Relaxed structures: amorphous In53Ga37Ge10 oxide

A learned potential made each cell by melting and quenching, and DFT then relaxed it at 0 K.

A cell of the glass, with its volume free (Ga15Ge4In21O62), relaxed in r2SCAN+rVV10:
102
Lattice="10.8476 0 0 0 10.8476 0 0 0 10.8476" pbc="T T T"
O 0.838 1.103 0.006
In 1.117 6.249 0.08
O 7.889 7.638 0.111
O 5.981 3.704 0.181
O 8.966 10.126 0.223
O 0.31 8.259 0.564
Ga 9.829 0.814 0.728
Ga 2.61 1.809 0.659
O 5.747 6.349 0.911
O 8.916 4.254 1.132
In 7.413 2.668 1.279
Ga 4.93 4.544 1.442
O 3.263 8.731 1.398
O 3.497 3.189 1.593
O 3.4 5.711 1.559
O 6.362 9.305 1.622
Ga 4.266 7.29 1.83
O 2.992 0.637 1.956
O 5.864 1.329 2.012
O 0.531 5.622 2.04
O 8.846 1.448 2.189
In 7.229 7.439 2.183
Ge 10.623 8.757 2.152
Ga 10.19 4.211 2.416
O 10.615 10.525 2.375
O 0.794 2.972 2.541
Ge 6.145 10.624 2.729
O 6.209 3.984 2.775
O 9.136 8.133 2.801
In 2.23 4.644 2.877
In 2.685 9.888 3.197
In 4.185 1.933 3.317
O 5.208 7.401 3.345
O 1.083 8.409 3.29
Ga 9.201 0.149 3.651
O 4.739 10.311 3.748
O 7.549 6.392 3.943
O 9.187 3.935 3.954
Ga 7.442 4.585 3.995
O 7.385 10.596 3.976
Ga 0.911 2.029 4.104
O 3.478 3.686 4.29
O 2.405 1.017 4.495
O 2.451 6.007 4.616
O 10.206 1.272 4.778
Ga 1.225 7.371 4.849
O 5.43 1.721 4.994
In 8.852 7.618 4.973
O 2.933 8.699 4.955
O 9.475 9.579 5.114
O 10.522 6.386 5.226
In 4.556 7.211 5.274
O 0.936 3.338 5.473
In 5.759 10.589 5.647
O 7.26 4.052 5.776
Ga 2.539 4.443 5.797
In 9.664 3.148 5.891
O 6.211 8.494 5.949
In 5.263 3.335 6.184
Ga 2.471 1.205 6.418
O 4.518 5.359 6.37
O 1.328 10.521 6.512
O 1.103 7.982 6.694
Ge 2.52 9.15 6.671
In 10.111 10.676 6.686
O 3.284 2.832 6.91
O 3.738 10.662 6.851
O 8.387 6.967 6.97
O 9.064 1.55 7.146
In 10.811 6.214 7.348
O 3.787 8.032 7.281
O 1.887 5.205 7.446
O 6.294 0.265 7.53
O 9.66 4.373 7.619
In 7.556 5.084 7.555
Ga 6.965 8.095 7.581
O 1.274 1.65 8.113
O 6.216 3.144 8.125
In 3.814 6.236 8.294
O 6.056 6.668 8.528
In 7.635 1.488 8.593
In 2.139 3.489 8.727
O 7.925 9.187 8.675
O 10.559 10.162 8.747
In 4.618 0.146 8.81
Ge 1.052 0.314 9.247
O 3.873 4.493 9.393
O 10.481 6.633 9.364
O 2.504 10.158 9.365
Ga 5.069 3.091 9.606
O 7.865 4.993 9.566
O 3.571 1.874 9.828
O 4.984 9.199 9.829
In 9.665 4.075 9.948
O 2.708 7.127 9.9
In 9.622 8.487 9.857
O 6.259 0.947 10.09
O 0.878 4.194 10.249
Ga 6.831 6.319 10.23
O 8.933 2.074 10.28
Ga 3.264 8.793 10.399
In 6.943 9.778 10.509

A cell of the glass, with its volume free (Ga15Ge4In21O62), relaxed in r2SCAN+rVV10:
102
Lattice="10.8838 0 0 0 10.8838 0 0 0 10.8838" pbc="T T T"
O 4.059 2.809 0.012
O 10.371 7.413 0.087
O 2.236 7.798 0.117
In 4.804 0.964 0.635
O 6.8 4.213 0.602
O 10.072 4.305 0.642
Ga 8.375 5.178 0.569
In 0.964 6.053 0.646
O 5.363 8.804 0.653
O 9.707 1.341 0.903
O 8.259 9.318 0.866
O 1.044 9.993 1.013
In 2.497 3.106 1.404
In 8.009 0.402 1.648
O 8.271 6.483 1.826
O 3.906 7.212 1.867
In 9.624 8.175 1.943
O 3.317 1.16 2.092
O 6.161 1.914 2.063
Ge 6.088 3.655 2.1
In 2.205 8.748 2.249
In 0.325 0.526 2.311
O 1.9 5.009 2.308
O 4.4 4.095 2.367
Ge 5.534 8.816 2.445
O 0.683 7.332 2.545
O 6.35 10.358 2.631
O 0.906 2.437 2.812
Ga 3.618 5.676 2.777
O 9.737 10.076 2.969
O 4.029 9.319 3.337
O 8.45 1.484 3.393
O 6.956 4.419 3.452
O 6.079 7.55 3.524
Ga 7.693 6.41 3.595
Ga 3.369 0.418 3.744
O 1.701 10.317 3.725
In 0.591 5.819 3.977
O 9.093 7.719 4.065
O 9.541 5.113 4.214
In 6.764 0.821 4.411
In 8.785 3.216 4.395
Ga 1.124 2.609 4.632
O 3.648 6.147 4.558
Ga 9.272 9.469 4.672
O 4.814 0.542 4.93
O 1.581 4.316 5.069
In 4.435 8.004 5.103
O 2.42 1.444 5.2
O 7.587 9.964 5.194
O 10.384 2.33 5.449
O 7.401 6.131 5.407
O 4.414 3.687 5.574
O 7.167 2.573 5.689
In 6.278 4.475 5.745
O 0.218 6.72 5.818
Ga 3.098 4.912 5.887
O 2.553 8.447 5.871
Ga 9.236 6.311 5.956
O 10.495 10.038 5.975
In 1.716 10.36 5.994
In 4.272 1.773 6.512
O 5.582 8.07 6.753
O 9.027 4.591 7.076
Ga 1.408 7.459 7.058
O 8.867 7.801 7.09
In 7.243 9.305 7.113
O 3.092 0.233 7.434
In 10.271 2.814 7.444
O 2.766 5.957 7.364
O 8.587 0.127 7.611
O 6.088 5.386 7.745
Ge 10.274 10.334 7.783
O 5.835 0.03 7.879
O 1.067 9.2 7.933
O 0.381 0.919 8.013
O 1.176 3.48 8.118
O 3.812 2.903 8.174
Ga 7.718 4.583 8.394
Ga 5.537 7.122 8.394
O 0.523 6.62 8.592
Ga 4.233 10.19 8.584
Ga 1.66 5.131 8.684
In 7.369 1.247 8.835
O 6.657 3.13 8.816
In 2.262 1.744 9.036
In 9.376 7.389 9.059
O 7.066 8.242 9.072
O 4.231 8.416 9.067
O 9.266 2.61 9.331
O 9.836 9.508 9.319
In 4.886 4.109 9.53
O 8.337 5.704 9.694
O 4.985 6.144 9.973
O 3.485 0.175 10.056
In 0.894 9.052 10.07
O 2.262 4.925 10.403
O 6.706 0.304 10.624
Ga 6.918 9.271 10.562
O 1.115 2.278 10.785
Ge 10.27 2.672 10.804
Ga 4.046 7.507 10.793

A cell of the glass, with its volume free (Ga14Ge4In20O59), relaxed in r2SCAN+rVV10:
97
Lattice="10.7589 0 0 0 10.7589 0 0 0 10.7589" pbc="T T T"
O 5.402 2.573 0.225
In 9.637 6.777 0.221
O 2.218 8.282 0.216
O 8.292 5.105 0.307
O 4.09 0.356 0.434
O 6.997 10.382 0.449
O 8.9 2.453 0.702
Ga 4.297 3.969 0.889
O 5.01 8.037 1.011
Ga 10.248 1.277 1.147
O 0.99 2.311 1.247
Ge 9.095 4.012 1.406
O 5.64 5.168 1.442
In 7.079 8.536 1.435
O 1.063 10.278 1.54
In 5.848 0.906 1.599
O 10.5 5.104 1.57
O 2.768 5.832 1.625
O 9.249 8.171 1.704
In 2.595 1.102 1.841
O 3.28 3.169 2.196
Ga 4.02 7.084 2.25
In 1.451 4.222 2.387
O 9.5 0.249 2.48
O 8.355 4.032 3.005
O 7.402 6.915 3.02
O 4.279 0.681 3.153
O 3.016 8.429 3.194
O 6.636 9.686 3.191
O 6.7 1.798 3.313
Ga 0.222 10.234 3.34
Ga 9.236 7.504 3.428
In 6.545 5.002 3.502
O 0.262 8.403 3.742
O 0.168 3.379 3.811
In 8.043 0.351 3.942
O 1.733 0.477 3.892
O 4.881 6.501 3.885
Ge 1.783 7.642 4.241
Ga 5.111 1.944 4.309
O 5.081 3.747 4.269
O 1.893 5.903 4.252
O 9.909 6.166 4.52
In 6.34 8.045 4.505
Ga 9.455 4.325 4.561
In 3.456 10.089 4.617
O 10.006 0.203 4.97
In 3.538 4.872 5.007
O 8.417 8.406 5.032
In 0.7 1.926 5.217
O 7.779 4.922 5.379
O 2.562 3.131 5.67
O 2.306 8.529 5.701
O 4.479 0.952 5.819
O 5.025 8.964 5.839
O 7.383 0.503 5.973
O 9.813 3.136 6.145
Ga 9.217 6.883 6.139
In 9.152 9.907 6.597
O 4.213 5.731 6.741
O 1.582 0.883 6.841
Ga 3.163 1.837 6.873
O 10.252 8.212 7.006
O 6.088 3.491 7.069
O 10.451 5.714 7.143
In 3.692 7.703 7.1
Ga 7.199 4.978 7.214
O 7.606 6.802 7.167
In 5.838 10.422 7.223
In 7.78 2.195 7.261
Ge 10.204 4.071 7.705
O 9.364 0.812 7.927
O 7.554 9.358 8.12
O 8.514 3.983 8.244
In 4.536 4.38 8.286
Ga 0.366 7.239 8.322
O 2.204 7.206 8.414
O 3.728 2.476 8.488
O 0.624 3.191 8.586
Ga 6.81 7.661 8.628
O 4.303 10.621 8.56
In 0.604 1.129 8.697
O 6.611 1.191 8.749
O 5.01 8.079 8.691
O 6.198 5.539 8.94
In 8.209 0.038 9.619
Ga 4.823 1.388 9.583
O 1.831 10.469 9.562
O 0.246 5.897 9.704
O 10.448 8.445 9.821
O 3.631 4.771 10.1
In 3.93 9.241 10.179
O 10.169 0.214 10.381
In 2.21 6.245 10.36
O 7.47 7.403 10.375
Ga 6.6 5.685 10.718
Ge 0.859 9.513 10.673

A cell of the glass, with its volume free (Ga14Ge4In22O62), relaxed in r2SCAN+rVV10:
102
Lattice="10.9175 0 0 0 10.9175 0 0 0 10.9175" pbc="T T T"
O 8.591 5.5 0.096
O 3.639 5.392 0.308
O 6.356 2.824 0.57
Ga 3.379 7.215 0.558
In 6.888 6.661 0.672
O 1.53 10.534 0.762
O 5.075 7.826 0.872
In 8.367 9.952 0.945
O 9.719 0.642 1.033
O 0.662 5.155 1.049
O 6.471 0.182 1.255
Ga 0.194 7.299 1.328
In 2.746 1.154 1.399
In 4.679 3.802 1.366
O 2.58 3.246 1.643
In 9.496 4.463 1.623
O 2.01 7.717 1.706
O 10.249 9.023 2.012
Ga 0.181 10.706 2.005
In 5.55 9.38 2.128
Ga 6.848 1.9 2.201
O 3.817 10.522 2.299
Ga 1.32 4.281 2.616
O 7.551 6.4 2.61
O 10.227 6.387 2.648
O 7.836 3.575 2.651
O 5.067 2.135 2.849
O 7.513 9.151 2.761
O 1.207 0.888 3.083
O 10.672 3.495 3.134
O 5.197 4.85 3.206
O 2.291 5.559 3.486
In 9.002 7.763 3.53
Ga 2.287 7.568 3.553
O 7.752 1.116 3.656
Ga 6.982 5.148 3.831
O 4.113 7.266 3.895
Ge 3.663 10.421 4.052
In 9.031 2.695 4.289
Ge 3.894 5.444 4.326
O 2.309 9.386 4.258
O 5.271 9.737 4.317
Ga 4.681 2.305 4.627
In 7.341 10.329 4.68
O 3.454 3.654 4.822
O 0.995 7.54 4.883
O 3.394 0.952 4.976
O 9.157 9.305 4.951
In 1.188 1.222 5.158
O 7.958 4.214 5.151
O 6.555 6.455 5.239
O 10.065 1.505 5.555
O 9.312 6.745 5.722
O 5.984 2.062 5.919
In 5.124 7.825 5.866
Ga 0.173 6.409 6.029
O 3.701 5.894 6.05
Ga 1.711 8.878 6.116
O 6.845 9.137 6.406
O 0.894 10.469 6.403
O 0.583 4.715 6.464
Ga 8.654 8.369 6.514
In 2.639 4.103 6.74
O 3.497 8.894 6.692
In 7.74 5.491 6.753
O 1.476 2.29 7.006
In 10.101 0.297 7.32
O 5.876 4.628 7.361
O 0.844 7.638 7.422
Ge 5.703 2.875 7.45
O 3.987 2.735 7.82
O 9.104 9.532 7.875
O 8.039 7.22 8.033
In 10.661 3.577 8.116
O 5.248 7.708 8.291
O 9.389 1.956 8.363
O 8.725 4.622 8.43
Ga 3.992 9.157 8.514
O 2.85 5.238 8.612
In 2.531 1.475 8.766
In 4.858 5.763 8.802
Ga 1.628 6.68 8.761
In 7.161 9.16 8.761
O 2.588 10.346 8.845
O 6.646 2.48 8.869
O 5.416 10.255 9.103
O 0.32 5.441 9.216
O 10.809 0.229 9.42
In 9.425 6.57 9.446
O 1.117 2.744 9.634
O 2.741 7.849 9.783
Ga 7.642 3.883 9.933
O 7.988 0.2 9.997
In 1.047 9.542 9.97
Ge 9.463 1.265 10.117
In 5.871 1.039 10.278
O 6.184 5.168 10.251
O 10.91 7.786 10.438
In 1.909 4.34 10.541
O 3.822 1.688 10.579
O 7.82 8.301 10.65
O 9.084 2.923 10.776

A cell of the glass, with its volume free (Ga15Ge4In21O62), relaxed in r2SCAN+rVV10:
102
Lattice="10.8468 0 0 0 10.8468 0 0 0 10.8468" pbc="T T T"
O 2.758 1.761 0
O 9.109 7.02 0.445
O 5.35 1.183 0.496
In 0.001 5.877 0.459
Ga 6.158 5.208 0.628
O 8.402 1.111 0.714
O 3.086 6.119 0.712
O 7.832 4.302 0.804
O 4.894 3.98 0.925
O 4.339 9.385 0.88
In 9.836 8.861 1.035
O 7.662 9.177 0.959
In 1.041 2.501 1.176
O 6.082 6.909 1.243
In 3.73 0.427 1.602
In 2.868 7.957 1.654
O 0.718 7.575 1.775
O 10.438 10.456 2.093
In 3.671 4.872 2.358
O 10.234 2.857 2.461
O 10.256 5.401 2.482
O 1.922 1.212 2.618
O 1.811 3.954 2.685
In 8.986 1.19 2.805
In 8.345 4.367 2.814
In 7.057 7.845 2.829
O 2.564 9.63 2.855
O 7.373 2.572 3.251
O 3.799 6.685 3.324
Ga 0.967 10.52 3.339
O 9.11 8.029 3.355
Ga 10.776 7.122 3.455
O 4.531 0.839 3.576
Ge 0.266 4.187 3.72
O 7.076 5.801 3.746
O 7.946 10.487 3.663
O 4.442 3.544 3.814
Ga 5.787 2.255 4.102
O 5.867 8.943 4.08
In 2.757 2.32 4.219
In 3.975 9.721 4.424
O 10.446 0.463 4.489
Ga 9.411 9.591 4.508
O 9.478 4.231 4.573
O 0.757 5.874 4.571
O 0.363 8.817 4.575
O 0.891 2.991 4.97
Ga 3.826 6.691 5.163
Ga 6.771 10.257 5.159
Ga 6.721 5.432 5.513
O 2.933 8.244 5.45
O 2.373 10.832 5.511
O 6.313 1.187 5.606
O 8.279 9.524 6.039
O 6.009 3.812 6.086
O 5.501 6.709 6.092
Ga 1.431 9.31 6.137
O 3.266 2.307 6.195
In 0.221 1.447 6.297
Ga 9.464 4.026 6.345
O 2.991 5.494 6.302
O 5.217 9.816 6.449
In 1.082 6.286 6.642
O 9.074 2.305 6.82
O 8.123 5.271 6.755
In 3.973 0.566 7.034
In 4.121 3.919 7.069
O 10.176 7.415 7.136
O 0.19 10.381 7.158
In 6.987 2.276 7.294
O 0.118 4.534 7.313
In 5.647 8.132 7.634
O 1.76 8.181 7.624
Ga 8.883 6.45 7.945
In 9.299 9.42 7.85
O 5.012 1.973 8.151
O 1.091 2.124 8.214
O 7.719 7.86 8.342
O 3.083 10.611 8.78
Ga 0.241 3.656 8.944
O 8.422 0.164 9.07
O 3.711 4.381 9.062
O 4.158 7.464 9.056
O 6.937 3.032 9.269
O 9.396 5.273 9.29
Ge 1.098 8.211 9.252
Ga 1.796 0.923 9.448
O 5.831 9.405 9.419
O 1.259 6.434 9.496
O 9.472 2.884 9.648
O 6.749 5.613 9.728
Ga 3.171 6.005 9.728
O 10.375 8.888 9.663
Ge 8.071 4.221 9.873
Ga 3.958 9.221 9.886
Ge 9.402 1.19 10.136
In 4.693 2.713 10.097
In 7.23 7.632 10.418
O 0.245 0.869 10.546
O 2.142 8.87 10.494
O 0.85 4.078 10.64
In 6.786 10.756 10.776

A cell of the glass, with its volume free (Ga15Ge4In21O62), relaxed in r2SCAN+rVV10:
102
Lattice="10.8846 0 0 0 10.8846 0 0 0 10.8846" pbc="T T T"
O 3.016 2.803 0.121
O 2.49 7.174 0.255
In 5.813 9.834 0.271
O 9.575 10.197 0.433
O 0.012 2.254 0.603
O 2.091 10.322 0.563
Ga 3.322 4.649 0.853
Ga 8.689 6.382 1.027
O 7.92 2.613 1.186
Ga 3.385 1.192 1.415
Ga 1.946 8.56 1.378
In 0.321 0.315 1.457
Ga 6.282 3.647 1.544
O 7.3 5.29 1.453
O 5.146 8.222 1.524
In 0.493 3.927 1.696
O 10.349 5.815 1.668
O 4.843 2.309 1.908
O 4.815 4.901 2.015
O 6.779 10.721 1.952
O 8.124 7.693 2.236
O 0.349 9.039 2.269
In 8.578 9.686 2.341
O 2.288 4.553 2.443
O 1.876 1.45 2.607
In 6.211 6.719 2.59
O 3.992 10.825 2.783
O 9.792 0.405 2.988
In 8.704 2.154 3.001
Ga 4.347 9.037 3.042
O 2.705 8.194 3.06
In 5.721 1.124 3.353
O 10.152 3.623 3.367
O 6.814 3.029 3.527
In 10.216 5.816 3.752
In 3.867 4.327 3.868
O 5.655 8.459 4.203
Ga 2.572 1.101 4.31
O 5.579 5.712 4.315
In 0.95 8.876 4.282
O 8.265 5.784 4.518
O 8.105 9.678 4.462
O 3.997 2.289 4.72
O 10.172 7.614 4.793
O 8.977 1.751 5.136
O 2.515 10.238 5.102
O 5.543 0.088 5.163
O 0.658 5.013 5.211
In 7.008 4.322 5.271
In 10.678 3.133 5.351
Ge 6.567 9.53 5.421
O 1.333 1.805 5.6
Ga 8.536 7.23 5.61
Ga 9.107 10.831 5.601
O 3.6 5.298 5.751
Ga 5.043 6.591 5.92
O 10.715 9.943 5.872
O 1.719 7.9 6.069
O 6.633 2.643 6.415
O 7.018 8.014 6.357
O 9.116 3.917 6.605
In 1.909 5.876 6.618
O 4.397 8.204 6.584
Ge 3.065 9.331 6.595
In 4.876 1.586 6.658
O 7.54 10.556 6.732
O 6.197 5.481 6.88
Ga 8.309 2.241 7.081
In 0.803 0.532 7.158
O 9.152 6.845 7.375
In 0.014 8.255 7.422
O 3.897 10.772 7.446
O 9.675 0.951 7.451
O 1.735 9.583 7.884
Ga 9.54 5.022 8.106
O 0.495 5.766 8.197
O 4.503 2.911 8.282
O 9.427 9.326 8.509
Ga 8.174 10.757 8.509
O 2.768 6.775 8.599
In 7.48 7.733 8.559
O 1.738 1.24 8.849
O 7.636 1.632 8.814
In 5.827 4.725 8.796
O 10.165 3.483 9.082
O 7.954 4.83 9.109
O 5.727 6.866 9.134
In 2.937 10.473 9.447
O 7.071 9.619 9.529
O 0.454 7.938 9.69
In 1.113 2.897 9.795
Ge 1.393 6.43 9.752
Ge 4.094 7.141 9.836
O 4.22 8.9 9.943
Ga 4.617 2.35 10.021
In 8.392 3.027 10.169
O 4.173 5.386 10.277
O 8.705 7.274 10.315
Ga 9.78 8.766 10.263
O 6.035 3.403 10.496
O 1.405 4.862 10.644
O 4.446 0.603 10.651
